Relaxed point defects in Li3AsO4 (Pmn21)

Each is one defect in a periodic cell, named by the atoms that it adds and removes. Nearby atoms may have rearranged, and its site needn't be the most stable one. Unless it was free, the lattice is the bulk crystal's, which may come from another functional.

N in place of one O atom (As8Li24NO31, charge +1, atomic moments summing to 1.4 μB), loosely relaxed in r2SCAN+rVV10:
64
Lattice="6.226 5.3451 -4.9208 6.226 -5.3451 -4.9208 -6.226 5.3451 -4.9208" pbc="T T T"
O 6.227 4.415 -13.032
Li 4.64 3.547 -12.377
Li 7.813 3.547 -12.377
O 3.085 0.936 -10.627
O 9.37 0.936 -10.628
O 3.163 6.262 -10.61
O 6.228 0.752 -10.396
O 1.392 3.635 -10.414
O 4.813 3.582 -10.415
O 7.645 3.583 -10.413
O 1.396 8.968 -10.375
Li 4.646 1.719 -9.88
Li 7.809 1.719 -9.879
Li 1.548 1.789 -9.902
Li 3.092 4.433 -9.883
Li 1.543 7.096 -9.895
As 6.228 4.237 -9.792
As 0.002 9.764 -9.821
O 6.226 -0.925 -8.161
O 0.001 4.415 -8.156
O 6.227 4.372 -8.115
O -1.746 7.046 -7.967
O 1.743 7.045 -7.966
O 3.107 -0.707 -7.937
O 9.346 -0.708 -7.938
O -1.726 1.725 -7.95
O 1.724 1.724 -7.948
O 4.498 1.709 -7.933
O 7.951 1.707 -7.932
O 3.138 4.631 -7.943
Li -0.001 0.971 -7.704
Li 4.667 -1.764 -7.426
Li 7.786 -1.765 -7.425
As 3.107 0.899 -7.393
Li 6.225 0.892 -7.424
As 9.344 0.899 -7.394
Li 4.627 3.548 -7.378
Li 7.827 3.547 -7.378
Li -1.572 3.596 -7.442
Li 1.573 3.596 -7.441
Li -0.001 6.249 -7.443
As 3.13 6.241 -7.404
O 3.066 0.917 -5.688
O 4.84 -1.711 -5.495
N 0.001 0.675 -5.453
O 6.228 0.704 -5.483
O 4.836 3.622 -5.457
O -1.393 3.699 -5.509
O 1.399 3.7 -5.507
O 6.228 -4.652 -5.423
Li 4.68 -3.556 -4.982
Li 3.139 -0.911 -4.962
Li 4.686 1.751 -4.974
Li -3.126 4.479 -4.971
Li 3.131 4.479 -4.971
As 6.228 -0.902 -4.934
Li -1.694 1.955 -4.93
Li 1.698 1.956 -4.929
As 0.002 4.489 -4.937
O 3.089 -0.714 -3.022
O -1.694 1.699 -3.047
O 1.691 1.698 -3.046
As 3.095 0.896 -2.483
Li -0.001 0.901 -2.45

N in place of one O atom (As8Li24NO31, charge +3), loosely relaxed in r2SCAN+rVV10:
64
Lattice="6.226 5.3451 -4.9208 6.226 -5.3451 -4.9208 -6.226 5.3451 -4.9208" pbc="T T T"
O 6.226 4.324 -12.936
Li 4.49 3.44 -12.508
Li 7.963 3.439 -12.509
As 6.229 4.565 -10.842
O 3.128 0.913 -10.646
O 9.325 0.912 -10.647
O 4.86 3.605 -10.574
O 7.598 3.606 -10.574
O 3.109 6.204 -10.627
O 1.353 3.514 -10.529
O 1.38 8.998 -10.339
Li 3.132 4.368 -9.954
Li 4.745 1.768 -9.927
Li 7.708 1.769 -9.927
Li 1.515 7.034 -9.944
Li 1.713 1.785 -9.805
As 0.002 9.784 -9.762
O 6.226 -1.003 -8.191
O 0 4.336 -8.227
O -1.806 6.978 -8.051
O 1.802 6.976 -8.051
O 3.107 -0.697 -8.015
O 9.345 -0.697 -8.014
Li -0.002 1.137 -8.018
O 4.533 1.69 -7.957
O 7.915 1.688 -7.956
O 3.21 4.576 -7.97
O -1.766 1.734 -7.916
O 1.762 1.732 -7.914
O 6.226 4.772 -7.864
Li 4.601 -1.691 -7.528
Li 7.85 -1.692 -7.528
Li 6.224 0.818 -7.48
Li -0.002 6.186 -7.493
As 3.14 0.882 -7.407
As 9.309 0.882 -7.406
Li -1.575 3.579 -7.445
Li 1.575 3.578 -7.445
As 3.138 6.17 -7.41
Li 4.515 3.426 -7.297
Li 7.938 3.426 -7.297
Li 6.225 -3.29 -6.675
O 3.118 0.859 -5.707
O 4.876 -1.831 -5.61
O 6.227 0.635 -5.539
O -1.396 3.614 -5.524
O 1.401 3.616 -5.523
O 0.001 6.013 -5.539
O 4.851 3.651 -5.42
O 6.227 -4.583 -5.173
Li 3.097 -0.975 -5.032
As 6.227 -0.969 -5.001
Li 4.711 1.689 -5.024
Li -1.758 1.894 -4.958
Li 1.76 1.895 -4.956
As 0.001 4.419 -4.971
Li -3.077 4.476 -5
Li 3.081 4.477 -5
Li 4.513 -3.56 -4.885
N 0 0.393 -3.556
O 3.017 -0.769 -3.048
O -1.626 1.642 -3.015
O 1.623 1.641 -3.013
As 3.086 0.825 -2.487

N in place of one O atom (As8Li24NO31, charge +2, atomic moments summing to 0.7 μB), loosely relaxed in r2SCAN+rVV10:
64
Lattice="6.226 5.3451 -4.9208 6.226 -5.3451 -4.9208 -6.226 5.3451 -4.9208" pbc="T T T"
O 6.226 4.353 -13.039
Li 4.571 3.482 -12.476
Li 7.881 3.481 -12.476
As 6.228 4.694 -10.703
O 3.158 0.931 -10.634
O 9.295 0.931 -10.635
O 3.111 6.23 -10.64
O 1.375 3.553 -10.499
O 4.877 3.677 -10.497
O 7.579 3.679 -10.496
O 6.227 0.673 -10.42
O 1.397 8.976 -10.388
Li 1.672 1.781 -9.858
Li 4.752 1.807 -9.921
Li 7.701 1.808 -9.92
Li 3.122 4.405 -9.93
Li 1.507 7.052 -9.934
As 0.002 9.764 -9.835
O 6.226 -1.023 -8.179
O 0 4.351 -8.222
O 3.093 -0.707 -8.003
O 9.359 -0.705 -8.003
Li -0.002 1.026 -8.021
O -1.753 1.73 -7.951
O 4.52 1.682 -7.969
O 7.926 1.682 -7.967
O 3.145 4.611 -7.956
O -1.709 6.997 -8.012
O 1.708 6.996 -8.012
O 1.749 1.727 -7.949
O 6.222 4.461 -7.765
Li 4.586 -1.713 -7.491
Li 7.866 -1.711 -7.49
Li 6.224 0.827 -7.481
Li -1.557 3.572 -7.455
Li 1.556 3.57 -7.454
Li -0.001 6.179 -7.469
As 3.123 0.881 -7.42
As 9.326 0.884 -7.421
As 3.083 6.218 -7.406
Li 4.47 3.435 -7.339
Li 7.981 3.437 -7.339
O 3.117 0.886 -5.719
O 4.854 -1.793 -5.58
O 6.227 0.641 -5.548
O -1.392 3.617 -5.527
O 1.399 3.619 -5.526
O 4.834 3.63 -5.469
O 6.227 -4.601 -5.279
As 6.226 -0.961 -4.997
Li 3.106 -0.939 -5.009
Li 4.721 1.706 -5.012
As 0.003 4.414 -4.961
Li -3.089 4.479 -5.006
Li 3.093 4.479 -5.005
Li 4.556 -3.564 -4.939
Li -1.772 1.904 -4.93
Li 1.775 1.905 -4.929
N -0.004 0.119 -3.454
O 3.08 -0.732 -3.036
O -1.747 1.707 -3.034
O 1.748 1.712 -3.033
As 3.142 0.874 -2.485
Li 0.002 1.794 -2.033

N in place of one O atom (As20Li60NO79, charge -1), loosely relaxed in r2SCAN+rVV10:
160
Lattice="-12.4521 0 0 -6.226 -5.3451 9.8416 -6.226 10.6902 4.9208" pbc="T T T"
O -12.454 -0.912 1.685
O -10.724 1.689 1.847
O -9.338 -0.715 1.891
O -3.109 -0.694 1.907
O -14.172 1.727 1.89
O -7.95 1.705 1.898
O -4.506 1.713 1.902
Li -12.437 0.937 2.431
As -9.348 0.894 2.445
Li -6.231 0.899 2.413
Li -10.878 3.57 2.443
Li -7.819 3.571 2.425
Li -4.647 3.575 2.426
As -3.104 0.917 2.455
Li -13.995 3.592 2.483
O -9.337 0.879 4.142
O -15.599 6.308 4.149
O -9.309 6.311 4.142
O -15.555 0.936 4.154
O -4.83 -1.707 4.349
O -17.291 8.984 4.343
O -7.616 8.986 4.346
O -13.849 -1.73 4.358
O -11.071 -1.733 4.359
O -7.617 -1.72 4.352
O -12.46 0.681 4.367
O -6.229 0.707 4.368
N -10.993 3.594 4.36
O -7.599 3.634 4.355
O -4.821 3.646 4.364
O -13.894 3.681 4.39
O -12.502 6.072 4.405
O -6.225 6.055 4.371
O -13.852 8.976 4.357
O -11.06 8.971 4.363
Li -15.559 -0.893 4.867
As -12.459 -0.918 4.915
Li -9.347 -0.919 4.875
As -6.227 -0.907 4.901
Li -13.969 1.837 4.865
Li -10.9 1.771 4.886
Li -7.801 1.778 4.865
Li -4.676 1.784 4.868
As -12.38 4.399 4.894
As -6.217 4.444 4.918
Li -15.543 4.478 4.888
Li -9.351 4.453 4.878
Li -17.149 7.129 4.886
Li -14.002 7.093 4.888
Li -10.941 7.064 4.866
Li -7.763 7.127 4.881
Li -15.57 9.785 4.869
As -12.457 9.771 4.914
Li -9.34 9.782 4.875
As -6.226 9.795 4.905
O -12.458 -0.956 6.616
O -6.224 -0.942 6.603
O -6.227 4.411 6.619
O -12.511 4.453 6.634
O -12.455 9.756 6.616
O -14.17 -3.642 6.812
O -10.737 -3.643 6.825
O -7.951 -3.646 6.805
O -4.503 -3.642 6.801
O -15.572 -0.71 6.822
O -9.332 -0.729 6.832
O -16.966 1.702 6.809
O -14.178 1.704 6.813
O -10.745 1.66 6.846
O -7.954 1.694 6.813
O -15.608 4.653 6.847
O -16.984 7.067 6.832
O -14.208 7.082 6.834
O -10.719 7.07 6.824
O -7.938 7.075 6.827
O -9.301 4.652 6.856
Li -10.915 3.582 7.202
Li -17.109 -1.782 7.32
Li -14.03 -1.781 7.334
Li -10.883 -1.78 7.339
Li -7.791 -1.787 7.322
Li -12.464 0.887 7.328
Li -6.233 0.888 7.318
Li -17.117 3.562 7.337
Li -14.03 3.59 7.29
Li -7.798 3.557 7.331
Li -18.688 6.236 7.34
Li -12.468 6.234 7.287
Li -17.113 8.927 7.336
Li -14.031 8.922 7.335
Li -10.876 8.92 7.327
Li -7.793 8.929 7.337
As -15.568 0.903 7.363
As -9.34 0.882 7.379
As -15.587 6.261 7.385
As -9.33 6.261 7.379
O -15.566 -4.425 9.058
O -9.336 -4.418 9.074
O -15.575 0.926 9.064
O -9.324 0.907 9.082
O -15.583 6.28 9.088
O -9.332 6.288 9.083
O -17.287 -1.717 9.248
O -7.617 -1.721 9.248
O -11.063 3.626 9.229
O -12.453 -4.651 9.294
O -6.229 -4.637 9.261
O -13.843 -1.727 9.272
O -11.059 -1.722 9.28
O -18.677 0.695 9.259
O -12.458 0.689 9.288
O -20.067 3.617 9.278
O -17.287 3.62 9.282
O -13.855 3.629 9.257
O -18.681 6.035 9.295
O -12.456 6.051 9.272
Li -17.135 -3.571 9.772
Li -14.002 -3.583 9.799
Li -10.91 -3.581 9.802
Li -7.765 -3.566 9.794
As -18.679 -0.913 9.811
Li -15.57 -0.9 9.782
As -12.455 -0.919 9.835
Li -9.329 -0.913 9.806
Li -20.213 1.754 9.8
Li -17.143 1.755 9.803
Li -14.001 1.77 9.783
Li -10.906 1.768 9.767
As -18.679 4.424 9.839
Li -15.564 4.441 9.786
As -12.453 4.432 9.791
Li -9.348 4.439 9.76
Li -20.218 7.111 9.795
Li -17.148 7.109 9.805
Li -13.997 7.107 9.781
Li -10.914 7.115 9.776
O -18.679 -0.937 11.502
O -12.454 -0.946 11.537
O -18.678 4.405 11.54
O -12.448 4.403 11.497
O -15.541 -0.688 11.708
O -20.399 1.707 11.736
O -16.962 1.704 11.738
O -14.171 1.719 11.72
O -10.736 1.709 11.716
O -21.79 4.631 11.73
O -15.571 4.632 11.749
O -9.34 -0.703 11.753
Li -12.458 0.895 12.249
Li -14.015 3.566 12.239
Li -10.889 3.564 12.236
Li -12.452 6.227 12.224
As -21.796 0.91 12.292
Li -18.678 0.859 12.323
As -15.56 0.907 12.286
Li -20.248 3.556 12.259
Li -17.111 3.551 12.265
As -21.79 6.24 12.279
Li -18.681 6.232 12.262
As -15.567 6.242 12.293

N in place of one O atom (As20Li60NO79, atomic moments summing to 0.7 μB), relaxed in r2SCAN+rVV10:
160
Lattice="-12.4521 0 0 -6.226 -5.3451 9.8416 -6.226 10.6902 4.9208" pbc="T T T"
O -9.342 -0.713 1.902
O -3.114 -0.699 1.91
O -14.174 1.719 1.901
O -10.73 1.7 1.903
O -7.951 1.709 1.903
O -4.507 1.714 1.902
Li -10.812 3.565 2.318
Li -12.455 0.894 2.418
Li -6.226 0.896 2.418
Li -14.028 3.581 2.426
Li -7.788 3.572 2.418
Li -4.653 3.575 2.418
As -9.336 0.893 2.459
As -3.113 0.911 2.457
O -9.325 6.315 4.144
O -15.563 0.935 4.157
O -9.328 0.889 4.157
O -15.583 6.293 4.155
O -13.858 -1.732 4.356
O -11.068 -1.727 4.359
O -7.615 -1.719 4.36
O -4.834 -1.711 4.358
O -12.47 0.678 4.361
O -6.228 0.702 4.373
N -11.023 3.588 4.425
O -7.605 3.632 4.351
O -4.828 3.635 4.358
O -13.891 3.667 4.36
O -12.503 6.078 4.379
O -6.227 6.051 4.368
O -17.289 8.983 4.354
O -13.851 8.987 4.356
O -11.065 8.978 4.358
O -7.619 8.986 4.353
Li -15.567 -0.895 4.876
As -12.465 -0.928 4.912
Li -9.34 -0.926 4.884
As -6.226 -0.908 4.917
Li -10.915 1.671 4.884
Li -13.988 1.791 4.866
Li -7.778 1.772 4.877
Li -4.684 1.774 4.876
As -6.219 4.442 4.913
Li -15.585 4.47 4.882
As -12.484 4.458 4.921
Li -9.271 4.503 4.851
Li -17.146 7.127 4.881
Li -14.025 7.137 4.885
Li -10.926 7.108 4.87
Li -7.76 7.133 4.878
Li -15.57 9.796 4.871
As -12.455 9.785 4.915
Li -9.344 9.792 4.877
As -6.228 9.789 4.913
O -12.459 -0.942 6.613
O -6.227 -0.935 6.619
O -12.472 4.435 6.629
O -6.228 4.413 6.614
O -18.682 9.757 6.614
O -12.456 9.757 6.616
O -14.176 -3.634 6.817
O -10.736 -3.634 6.823
O -7.951 -3.631 6.823
O -4.507 -3.63 6.821
O -15.569 -0.701 6.832
O -9.341 -0.709 6.837
O -16.964 1.712 6.819
O -14.177 1.716 6.813
O -10.738 1.702 6.823
O -7.952 1.71 6.82
O -15.576 4.646 6.836
O -9.343 4.643 6.816
O -16.969 7.057 6.823
O -14.187 7.063 6.825
O -10.736 7.06 6.815
O -7.952 7.058 6.816
Li -17.109 -1.772 7.344
Li -14.028 -1.776 7.338
Li -10.887 -1.775 7.339
Li -7.795 -1.773 7.346
Li -12.461 0.89 7.331
Li -6.23 0.894 7.339
Li -17.113 3.572 7.339
Li -14.034 3.575 7.338
Li -10.892 3.572 7.325
Li -7.801 3.572 7.332
Li -18.686 6.24 7.338
Li -12.46 6.259 7.339
Li -17.113 8.916 7.338
Li -14.024 8.918 7.341
Li -10.883 8.92 7.336
Li -7.801 8.917 7.335
As -15.568 0.911 7.371
As -9.342 0.903 7.379
As -15.576 6.255 7.382
As -9.346 6.252 7.37
O -15.566 -4.411 9.076
O -9.34 -4.412 9.08
O -15.564 0.941 9.071
O -9.339 0.932 9.079
O -15.571 6.279 9.083
O -9.346 6.272 9.071
O -12.451 -4.64 9.293
O -6.227 -4.636 9.291
O -17.278 -1.711 9.292
O -13.84 -1.716 9.278
O -11.057 -1.714 9.279
O -7.612 -1.711 9.29
O -18.677 0.7 9.299
O -12.452 0.7 9.285
O -20.073 3.63 9.274
O -17.289 3.632 9.279
O -13.847 3.638 9.275
O -11.063 3.635 9.271
O -18.684 6.046 9.29
O -12.453 6.054 9.291
Li -17.134 -3.578 9.798
Li -13.995 -3.574 9.801
Li -10.91 -3.573 9.802
Li -7.771 -3.572 9.803
As -18.672 -0.908 9.847
Li -15.551 -0.885 9.783
As -12.449 -0.908 9.834
Li -9.339 -0.896 9.799
Li -20.222 1.772 9.8
Li -17.136 1.774 9.797
Li -13.99 1.778 9.787
Li -10.912 1.775 9.793
As -18.682 4.436 9.834
Li -15.568 4.448 9.798
As -12.453 4.442 9.829
Li -9.343 4.445 9.794
Li -20.23 7.106 9.797
Li -17.143 7.109 9.804
Li -13.998 7.115 9.802
Li -10.91 7.119 9.798
O -12.448 -0.931 11.535
O -18.683 4.411 11.535
O -12.451 4.418 11.53
O -18.659 -0.939 11.552
O -15.538 -0.683 11.737
O -20.404 1.716 11.739
O -16.959 1.715 11.737
O -14.166 1.73 11.725
O -10.737 1.717 11.734
O -21.795 4.643 11.749
O -9.341 -0.696 11.75
O -15.568 4.643 11.754
As -21.798 0.914 12.296
Li -18.684 0.905 12.272
As -15.556 0.927 12.287
Li -12.453 0.9 12.252
Li -20.253 3.574 12.258
Li -17.113 3.575 12.259
Li -14.02 3.582 12.255
Li -10.886 3.575 12.255
Li -18.682 6.24 12.259
Li -12.454 6.245 12.255
As -21.794 6.253 12.296
As -15.569 6.253 12.3
